Relaxed surfaces of Co4AlGe3 (R3)

Miller indices refer to the conventional cell with roughly a = 6.4 Å, c = 8.0 Å. A slab's termination, or an adsorbate's site, needn't be the most stable one. Unless it was free, the lattice is the bulk crystal's, which may come from another functional.

A (10-11) slab (3 Al, 12 Co and 9 Ge atoms, net moment 2.5 μB), relaxed in PBEsol with the first 8 atoms held:
24
Lattice="4.5582 0 0 -0.0514 4.5579 0 0 0 26.4351" pbc="T T F"
Co 3.458 3.352 11.568
Ge 4.421 0.986 11.714
Al 1.242 3.279 12.516
Co 2.214 1.074 12.6
Co 4.443 0.113 13.893
Ge 3.519 2.493 13.929
Ge 2.054 0.16 14.79
Co 1.142 2.357 14.867
Ge 4.388 1.059 7.127
Co 3.546 3.361 7.227
Al 1.278 3.272 7.834
Co 2.176 1.034 8.088
Co 4.491 0.096 9.351
Ge 3.559 2.436 9.381
Ge 2.095 0.103 10.233
Co 1.179 2.317 10.299
Co 3.395 3.392 16.136
Ge 4.36 1.048 16.286
Co 2.157 1.093 17.114
Al 1.177 3.327 17.065
Co 4.283 0.133 18.43
Ge 3.451 2.467 18.65
Co 1.139 2.349 19.212
Ge 1.91 0.09 19.322

A (10-11) slab (3 Al, 12 Co and 9 Ge atoms, net moment 2.2 μB), relaxed in PBEsol with the first 8 atoms held:
24
Lattice="4.5582 0 0 -0.0514 4.5579 0 0 0 26.3997" pbc="T T F"
Co 4.495 0.063 11.568
Ge 3.571 2.442 11.604
Ge 2.105 0.109 12.464
Co 1.194 2.306 12.542
Co 3.458 3.352 13.8
Ge 4.421 0.986 13.946
Al 1.242 3.279 14.748
Co 2.214 1.074 14.832
Ge 3.728 2.24 7.073
Co 4.458 4.515 7.251
Ge 2.139 4.555 7.754
Co 1.359 2.233 7.995
Co 3.497 3.243 9.282
Ge 4.483 0.931 9.394
Al 1.289 3.234 10.169
Co 2.271 1.018 10.265
Co 4.46 0.108 16.131
Ge 3.52 2.467 16.202
Ge 2.073 0.16 17.001
Co 1.126 2.399 17.076
Co 3.51 3.437 18.343
Ge 4.453 1.111 18.832
Co 2.207 1.182 19.081
Al 1.299 3.45 19.278

A (01-12) slab (4 Al, 16 Co and 12 Ge atoms, net moment 4.1 μB), relaxed in PBEsol with the first 13 atoms held:
32
Lattice="4.5582 0 0 0 6.4098 0 0 0 26.5488" pbc="T T F"
Ge 4.37 5.368 10.862
Co 2.163 4.8 11.548
Co 4.392 3.205 11.774
Co 3.407 0.726 12.442
Ge 2.003 2.6 12.438
Al 1.19 0 13.057
Ge 3.468 4.852 13.492
Ge 4.318 2.163 14.103
Co 1.091 4.089 14.055
Co 2.112 1.595 14.789
Co 4.341 0 15.015
Co 3.355 3.931 15.683
Ge 1.951 5.805 15.679
Ge 3.494 4.593 7.023
Ge 4.491 2.071 7.584
Co 1.182 4.048 7.68
Co 2.232 1.679 8.339
Co 4.4 6.329 8.506
Ge 2.054 5.838 9.012
Co 3.442 3.91 9.299
Al 1.232 3.206 9.852
Ge 3.541 1.614 10.235
Co 1.166 0.86 10.806
Al 1.146 3.241 16.317
Ge 3.411 1.659 16.693
Co 1.02 0.885 17.198
Ge 4.243 5.31 17.571
Co 2.021 4.863 18.054
Co 4.382 3.083 18.26
Co 3.296 0.746 18.776
Ge 2.056 2.719 18.986
Al 1.046 0.258 19.483

A (11-20) slab (4 Al, 16 Co and 12 Ge atoms, net moment 3.1 μB), relaxed in PBEsol with the first 12 atoms held:
32
Lattice="4.5582 0 0 0.1027 6.4816 0 0 0 26.4025" pbc="T T F"
Al 3.214 1.3 10.82
Co 0.063 3.258 10.82
Co 0.997 0.685 11.546
Co 3.364 5.538 11.704
Co 2.292 3.031 12.414
Ge 0.987 4.975 12.467
Ge 0.086 2.346 12.983
Ge 2.401 0.68 13.42
Co 0.012 0.017 14.025
Al 3.265 4.54 14.025
Co 1.049 3.925 14.75
Co 3.313 2.297 14.909
Ge 2.361 0.548 7.032
Al 3.302 4.477 7.581
Co 0.136 6.466 7.696
Co 1.046 4.04 8.392
Co 3.261 2.248 8.504
Ge 0.918 1.795 9.043
Co 2.335 6.264 9.276
Ge 0.135 5.618 9.82
Ge 2.456 3.892 10.204
Co 2.361 6.277 15.612
Ge 0.938 1.719 15.685
Ge 0.15 5.607 16.21
Ge 2.446 3.927 16.599
Co 0.055 3.257 17.165
Al 3.196 1.26 17.371
Co 0.964 0.766 17.956
Co 3.394 5.449 18.096
Co 2.276 3.083 18.73
Ge 1.083 5.108 18.891
Ge 4.571 2.486 19.374

A (2-1-13) slab (6 Al, 24 Co and 18 Ge atoms, net moment 7.4 μB), relaxed in PBEsol with the first 16 atoms held:
48
Lattice="4.5582 0 0 0.0514 10.1462 0 0 0 24.8658" pbc="T T F"
Ge 0.24 1.805 11.105
Co 1.203 6.709 11.119
Co 0.218 4.146 11.278
Ge 1.142 9.208 11.384
Al 3.419 7.593 11.47
Co 2.447 2.562 11.573
Ge 2.607 4.931 11.714
Co 3.519 10.11 11.674
Co 1.203 0.635 13.166
Ge 0.291 5.877 13.152
Co 0.269 8.218 13.325
Ge 1.142 3.134 13.431
Al 3.419 1.519 13.517
Co 2.498 6.635 13.62
Co 3.519 4.036 13.721
Ge 2.658 9.003 13.761
Ge 0.121 3.817 6.959
Ge 1.132 1.064 7.21
Ge 2.461 6.866 7.301
Co 1.179 8.803 7.251
Al 3.417 9.577 7.295
Co 0.129 6.132 7.357
Co 2.382 4.51 7.528
Co 3.454 1.933 7.655
Co 1.159 2.617 9.064
Ge 0.206 7.855 9.087
Co 0.175 0.077 9.232
Ge 1.067 5.137 9.328
Al 3.379 3.522 9.425
Co 3.381 6.049 9.6
Co 2.441 8.651 9.552
Ge 2.56 0.85 9.65
Co 1.203 4.703 15.224
Ge 0.367 9.978 15.234
Co 0.251 2.154 15.361
Ge 1.206 7.193 15.463
Al 3.456 5.584 15.565
Co 2.527 0.55 15.678
Ge 2.611 2.931 15.824
Co 3.585 8.123 15.762
Co 1.344 8.803 17.145
Co 0.264 6.298 17.366
Ge 0.263 3.939 17.477
Co 2.503 4.645 17.541
Ge 1.26 1.094 17.725
Co 3.573 1.939 17.672
Al 3.611 9.606 17.661
Ge 2.596 6.966 17.914

A (21-31) slab (6 Al, 24 Co and 18 Ge atoms, net moment 8 μB), relaxed in PBEsol with the first 16 atoms held:
48
Lattice="4.5582 0 0 0.1541 10.2371 0 0 0 24.8514" pbc="T T F"
Co 2.292 1.376 11.096
Al 3.316 6.387 11.068
Co 3.364 3.979 11.206
Ge 2.555 9.066 11.315
Ge 0.086 0.547 11.421
Co 1.1 5.575 11.565
Co 0.166 8.246 11.681
Ge 0.987 3.206 11.754
Al 3.265 2.306 13.098
Co 2.395 7.532 13.125
Co 3.467 10.135 13.235
Ge 2.504 4.985 13.344
Ge 0.188 6.703 13.45
Co 1.049 1.494 13.594
Co 0.115 4.165 13.711
Ge 1.09 9.362 13.783
Al 3.314 4.328 6.959
Ge 2.413 6.943 7.177
Co 2.369 9.421 7.218
Co 3.369 1.953 7.321
Ge 4.67 8.779 7.264
Ge 1.038 1.224 7.408
Co 1.052 3.58 7.598
Co 0.106 6.229 7.675
Al 3.239 0.247 9.038
Co 2.331 5.477 9.074
Co 3.384 8.053 9.188
Ge 2.467 2.899 9.291
Ge 0.12 4.653 9.406
Co 0.123 2.062 9.624
Co 1.169 9.67 9.552
Ge 1.029 7.321 9.679
Co 2.395 3.466 15.165
Al 3.364 8.442 15.161
Co 3.414 6.057 15.256
Ge 2.426 0.902 15.374
Ge 0.138 2.611 15.469
Co 1.148 7.675 15.592
Co 0.044 0.07 15.731
Ge 1.066 5.29 15.823
Co 2.414 9.592 17.142
Co 3.367 1.919 17.236
Co 1.104 3.515 17.423
Al 3.365 4.36 17.358
Ge 2.477 7.066 17.535
Co 0.148 6.401 17.605
Ge 0.143 8.83 17.565
Ge 1.069 1.262 17.899
